Relaxed surfaces of ZnTe6Be5 (P3m1)

Miller indices refer to the conventional cell with roughly a = 4.0 Å, c = 19.9 Å. A slab's termination, or an adsorbate's site, needn't be the most stable one. Unless it was free, the lattice is the bulk crystal's, which may come from another functional.

A (11-20) slab (30 Be, 36 Te and 6 Zn atoms), relaxed in r2SCAN:
72
Lattice="7.016 0 0 0 19.937 0 0 0 24.3867" pbc="T T F"
Te 2.484 18.821 6.58
Te 4.744 15.659 7.033
Te 7.015 2.641 7.056
Te 2.28 5.922 7.056
Te 4.581 9.129 7.069
Te 7.007 12.359 7.131
Zn 0.449 0.143 7.45
Be 2.649 16.652 7.565
Be 2.057 3.653 7.661
Be 4.358 6.862 7.704
Be 6.62 10.112 7.741
Be 4.949 13.401 7.682
Zn 3.434 19.809 8.828
Te 3.536 2.527 9.149
Be 5.881 3.331 9.121
Be 1.177 6.63 9.139
Be 3.515 9.894 9.143
Be 1.13 13.173 9.138
Be 5.843 16.433 9.095
Te 5.855 18.876 9.057
Te 5.865 5.797 9.205
Te 1.168 9.081 9.22
Te 3.457 12.36 9.213
Te 1.167 15.639 9.159
Te 2.365 18.873 11.06
Te 0.005 2.56 11.181
Be 2.349 3.343 11.191
Te 2.342 5.807 11.169
Be 4.68 6.617 11.219
Te 4.667 9.08 11.181
Be 7 9.908 11.224
Te 6.998 12.385 11.189
Be 4.663 13.202 11.21
Te 4.693 15.657 11.17
Be 2.345 16.438 11.19
Zn 6.985 19.86 11.203
Te 3.513 2.56 13.206
Be 5.857 3.343 13.195
Te 5.85 5.807 13.218
Be 1.172 6.617 13.167
Te 1.159 9.08 13.206
Be 3.492 9.908 13.163
Te 3.49 12.385 13.198
Be 1.155 13.202 13.176
Te 1.185 15.657 13.216
Be 5.853 16.438 13.197
Zn 3.477 19.86 13.183
Te 5.873 18.873 13.327
Te 0.028 2.527 15.238
Te 2.357 5.797 15.181
Be 4.685 6.63 15.248
Te 4.676 9.081 15.166
Be 0.007 9.894 15.244
Te 6.965 12.36 15.173
Be 4.638 13.173 15.249
Te 4.675 15.639 15.227
Be 2.373 3.331 15.266
Be 2.335 16.433 15.291
Te 2.347 18.876 15.33
Zn 6.942 19.809 15.559
Be 3.112 10.112 16.645
Be 5.565 3.653 16.726
Be 0.85 6.862 16.683
Be 1.441 13.401 16.705
Be 6.157 16.652 16.822
Zn 3.957 0.143 16.936
Te 3.507 2.641 17.33
Te 5.788 5.922 17.33
Te 1.073 9.129 17.318
Te 3.499 12.359 17.256
Te 1.236 15.659 17.353
Te 5.991 18.821 17.807

A (11-21) slab (30 Be, 36 Te and 6 Zn atoms), relaxed in r2SCAN with the first 28 atoms held:
72
Lattice="7.016 0 0 3.508 20.0396 0 0 0 26.0844" pbc="T T F"
Te 5.847 18.585 10.788
Zn 3.508 19.636 10.895
Te 7.016 2.209 11.16
Be 2.339 3.001 11.24
Te 2.339 5.437 11.488
Be 4.677 6.234 11.569
Te 4.677 8.67 11.816
Be 7.016 9.472 11.898
Te 7.016 11.924 12.147
Be 4.677 12.727 12.228
Te 4.677 15.161 12.476
Be 9.355 15.954 12.556
Te 9.355 18.38 12.803
Zn 7.016 19.431 12.91
Te 3.508 2.004 13.175
Be 5.847 2.796 13.255
Te 5.847 5.232 13.503
Be 1.169 6.03 13.584
Te 8.185 8.465 13.831
Be 3.508 9.268 13.913
Te 3.508 11.719 14.162
Be 8.185 12.523 14.243
Te 8.185 14.956 14.491
Be 5.847 15.749 14.571
Te 5.847 18.175 14.818
Zn 3.508 19.227 14.924
Te 7.016 1.799 15.19
Be 2.339 2.591 15.27
Te 6.974 2.584 7.094
Te 2.288 5.914 7.415
Be 1.91 3.574 7.738
Te 4.589 9.131 7.724
Be 4.361 6.796 8.122
Te 7.021 12.344 8.119
Te 4.746 15.639 8.386
Be 6.627 10.038 8.482
Te 9.582 18.859 8.463
Be 4.967 13.325 8.77
Be 5.92 3.188 9.094
Be 9.678 16.584 9.057
Te 3.546 2.423 9.168
Zn 7.394 19.899 9.184
Te 5.874 5.627 9.53
Be 1.178 6.432 9.515
Te 8.199 8.866 9.847
Be 3.528 9.672 9.854
Te 3.469 12.119 10.178
Be 8.161 12.931 10.193
Te 8.176 15.373 10.488
Be 5.84 16.166 10.509
Te 2.358 5.017 15.487
Be 4.698 5.8 15.606
Te 4.691 8.241 15.808
Be 7.039 9.036 15.939
Te 6.972 11.5 16.141
Be 4.642 12.291 16.279
Te 4.688 14.779 16.533
Be 9.32 15.511 16.595
Be 5.497 2.654 16.812
Te 9.213 17.978 16.844
Be 7.853 5.869 17.094
Zn 6.823 19.142 17.084
Te 3.383 1.685 17.343
Be 3.12 9.094 17.375
Te 5.766 4.86 17.627
Be 8.485 12.343 17.753
Te 8.085 8.07 17.945
Te 3.522 11.276 18.209
Be 6.242 15.59 18.184
Te 8.309 14.54 18.621
Zn 3.933 17.975 18.557
Te 6.188 17.688 19.387
